Relaxed structures: BaYMn4P4

Hydrostatic pressure was applied to BaYMn4P4. The atoms and the lattice relaxed at each pressure.

BaYMn4P4 (P4/mmm), spin-polarized, relaxed in LDA (our DFT code) (doubtful):
{"group": "P4/mmm", "cell": {"a": 3.808, "c": 10.659}, "sites": [["Ba", "1a", 0, 0, 0], ["Mn", "4i", 0, 0.5, 0.2817], ["P", "2g", 0, 0, 0.3824], ["P", "2h", 0.5, 0.5, 0.1791], ["Y", "1d", 0.5, 0.5, 0.5]]}

BaYMn4P4 (P4/mmm), spin-polarized, relaxed in rMS-RPBEl (VASP) (doubtful):
{"group": "P4/mmm", "cell": {"a": 3.778, "c": 11.663}, "sites": [["Ba", "1a", 0, 0, 0], ["Mn", "4i", 0, 0.5, 0.2835], ["P", "2g", 0, 0, 0.3936], ["P", "2h", 0.5, 0.5, 0.1691], ["Y", "1d", 0.5, 0.5, 0.5]]}

BaYMn4P4 (P4/mmm), spin-polarized, relaxed in HSE06 (our DFT code) (doubtful):
{"group": "P4/mmm", "cell": {"a": 4.028, "c": 12.226}, "sites": [["Ba", "1a", 0, 0, 0], ["Mn", "4i", 0, 0.5, 0.2732], ["P", "2g", 0, 0, 0.3995], ["P", "2h", 0.5, 0.5, 0.1523], ["Y", "1d", 0.5, 0.5, 0.5]]}

BaYMn4P4 (P4/mmm), at 1.5 GPa, spin-polarized, relaxed in PBEsol (VASP):
{"group": "P4/mmm", "cell": {"a": 3.768, "c": 11.046}, "sites": [["Ba", "1a", 0, 0, 0], ["Mn", "4i", 0, 0.5, 0.2808], ["P", "2g", 0, 0, 0.388], ["P", "2h", 0.5, 0.5, 0.17], ["Y", "1d", 0.5, 0.5, 0.5]]}

BaYMn4P4 (P4/mmm), at 1.5 GPa, spin-polarized, relaxed in LDA (our DFT code) (doubtful):
{"group": "P4/mmm", "cell": {"a": 3.798, "c": 10.583}, "sites": [["Ba", "1a", 0, 0, 0], ["Mn", "4i", 0, 0.5, 0.2811], ["P", "2g", 0, 0, 0.3826], ["P", "2h", 0.5, 0.5, 0.1777], ["Y", "1d", 0.5, 0.5, 0.5]]}

BaYMn4P4 (P4/mmm), at 1.5 GPa, spin-polarized, relaxed in r2SCAN (our DFT code) (doubtful):
{"group": "P4/mmm", "cell": {"a": 3.749, "c": 11.671}, "sites": [["Ba", "1a", 0, 0, 0], ["Mn", "4i", 0, 0.5, 0.282], ["P", "2g", 0, 0, 0.3956], ["P", "2h", 0.5, 0.5, 0.1671], ["Y", "1d", 0.5, 0.5, 0.5]]}

BaYMn4P4 (P4/mmm), at 1.5 GPa, spin-polarized, relaxed in HSE06 (our DFT code) (doubtful):
{"group": "P4/mmm", "cell": {"a": 3.998, "c": 12.103}, "sites": [["Ba", "1a", 0, 0, 0], ["Mn", "4i", 0, 0.5, 0.2732], ["P", "2g", 0, 0, 0.4], ["P", "2h", 0.5, 0.5, 0.1515], ["Y", "1d", 0.5, 0.5, 0.5]]}

BaYMn4P4 (P4/mmm), at 3 GPa, spin-polarized, relaxed in PBEsol (VASP):
{"group": "P4/mmm", "cell": {"a": 3.756, "c": 10.979}, "sites": [["Ba", "1a", 0, 0, 0], ["Mn", "4i", 0, 0.5, 0.2802], ["P", "2g", 0, 0, 0.3883], ["P", "2h", 0.5, 0.5, 0.1687], ["Y", "1d", 0.5, 0.5, 0.5]]}

BaYMn4P4 (P4/mmm), at 3 GPa, spin-polarized, relaxed in LDA (our DFT code) (doubtful):
{"group": "P4/mmm", "cell": {"a": 3.788, "c": 10.511}, "sites": [["Ba", "1a", 0, 0, 0], ["Mn", "4i", 0, 0.5, 0.2804], ["P", "2g", 0, 0, 0.3827], ["P", "2h", 0.5, 0.5, 0.1764], ["Y", "1d", 0.5, 0.5, 0.5]]}

BaYMn4P4 (P4/mmm), at 3 GPa, spin-polarized, relaxed in HSE06 (our DFT code) (doubtful):
{"group": "P4/mmm", "cell": {"a": 3.975, "c": 11.959}, "sites": [["Ba", "1a", 0, 0, 0], ["Mn", "4i", 0, 0.5, 0.2735], ["P", "2g", 0, 0, 0.401], ["P", "2h", 0.5, 0.5, 0.151], ["Y", "1d", 0.5, 0.5, 0.5]]}

BaYMn4P4 (P4/mmm), at 4.5 GPa, spin-polarized, relaxed in PBEsol (VASP):
{"group": "P4/mmm", "cell": {"a": 3.746, "c": 10.915}, "sites": [["Ba", "1a", 0, 0, 0], ["Mn", "4i", 0, 0.5, 0.2796], ["P", "2g", 0, 0, 0.3886], ["P", "2h", 0.5, 0.5, 0.1675], ["Y", "1d", 0.5, 0.5, 0.5]]}

BaYMn4P4 (P4/mmm), at 4.5 GPa, spin-polarized, relaxed in LDA (our DFT code) (doubtful):
{"group": "P4/mmm", "cell": {"a": 3.779, "c": 10.442}, "sites": [["Ba", "1a", 0, 0, 0], ["Mn", "4i", 0, 0.5, 0.2798], ["P", "2g", 0, 0, 0.3827], ["P", "2h", 0.5, 0.5, 0.1751], ["Y", "1d", 0.5, 0.5, 0.5]]}

BaYMn4P4 (P4/mmm), at 4.5 GPa, spin-polarized, relaxed in r2SCAN (our DFT code) (doubtful):
{"group": "P4/mmm", "cell": {"a": 3.727, "c": 11.509}, "sites": [["Ba", "1a", 0, 0, 0], ["Mn", "4i", 0, 0.5, 0.2812], ["P", "2g", 0, 0, 0.3953], ["P", "2h", 0.5, 0.5, 0.1657], ["Y", "1d", 0.5, 0.5, 0.5]]}

BaYMn4P4 (P4/mmm), at 6 GPa, spin-polarized, relaxed in PBEsol (VASP):
{"group": "P4/mmm", "cell": {"a": 3.737, "c": 10.849}, "sites": [["Ba", "1a", 0, 0, 0], ["Mn", "4i", 0, 0.5, 0.2791], ["P", "2g", 0, 0, 0.3886], ["P", "2h", 0.5, 0.5, 0.1666], ["Y", "1d", 0.5, 0.5, 0.5]]}

BaYMn4P4 (P4/mmm), at 6 GPa, spin-polarized, relaxed in LDA (our DFT code) (doubtful):
{"group": "P4/mmm", "cell": {"a": 3.772, "c": 10.368}, "sites": [["Ba", "1a", 0, 0, 0], ["Mn", "4i", 0, 0.5, 0.2792], ["P", "2g", 0, 0, 0.3827], ["P", "2h", 0.5, 0.5, 0.1741], ["Y", "1d", 0.5, 0.5, 0.5]]}

BaYMn4P4 (P4/mmm), at 6 GPa, spin-polarized, relaxed in rMS-RPBEl (VASP) (doubtful):
{"group": "P4/mmm", "cell": {"a": 3.728, "c": 11.355}, "sites": [["Ba", "1a", 0, 0, 0], ["Mn", "4i", 0, 0.5, 0.2817], ["P", "2g", 0, 0, 0.3943], ["P", "2h", 0.5, 0.5, 0.1652], ["Y", "1d", 0.5, 0.5, 0.5]]}

BaYMn4P4 (P4/mmm), at 6 GPa, spin-polarized, relaxed in r2SCAN (our DFT code) (doubtful):
{"group": "P4/mmm", "cell": {"a": 3.716, "c": 11.442}, "sites": [["Ba", "1a", 0, 0, 0], ["Mn", "4i", 0, 0.5, 0.2807], ["P", "2g", 0, 0, 0.3951], ["P", "2h", 0.5, 0.5, 0.1649], ["Y", "1d", 0.5, 0.5, 0.5]]}

BaYMn4P4 (P4/mmm), at 6 GPa, spin-polarized, relaxed in HSE06 (our DFT code) (doubtful):
{"group": "P4/mmm", "cell": {"a": 3.929, "c": 11.593}, "sites": [["Ba", "1a", 0, 0, 0], ["Mn", "4i", 0, 0.5, 0.2757], ["P", "2g", 0, 0, 0.4002], ["P", "2h", 0.5, 0.5, 0.1522], ["Y", "1d", 0.5, 0.5, 0.5]]}
